Relaxed crystal structures

Ti6GaSb (Amm2), relaxed in r2SCAN:
{"group": "Amm2", "cell": {"a": 4.652, "b": 6.076, "c": 9.677}, "sites": [["Ti", "2a", 0, 0, 0], ["Ti", "2b", 0.5, 0, 0.2806], ["Ti", "4d", 0, 0.2413, 0.7334], ["Ti", "4e", 0.5, 0.232, 0.5447], ["Ga", "2a", 0, 0, 0.4711], ["Sb", "2b", 0.5, 0, 0.8065]]}

Ti6GaSn (Amm2), no spin, relaxed in r2SCAN:
{"group": "Amm2", "cell": {"a": 4.673, "b": 6.173, "c": 9.51}, "sites": [["Ti", "2a", 0, 0, 0], ["Ti", "2b", 0.5, 0, 0.2605], ["Ti", "4d", 0, 0.2297, 0.7205], ["Ti", "4e", 0.5, 0.2214, 0.5376], ["Ga", "2a", 0, 0, 0.4571], ["Sn", "2b", 0.5, 0, 0.8036]]}

Ti3Ni4Ga2 (R-3m), relaxed in r2SCAN:
{"group": "R-3m", "cell": {"a": 4.075, "c": 25.692}, "sites": [["Ti", "3a", 0, 0, 0], ["Ni", "6c", 0, 0, 0.1028], ["Ti", "6c", 0, 0, 0.2026], ["Ni", "6c", 0, 0, 0.3007], ["Ga", "6c", 0, 0, 0.4008]]}
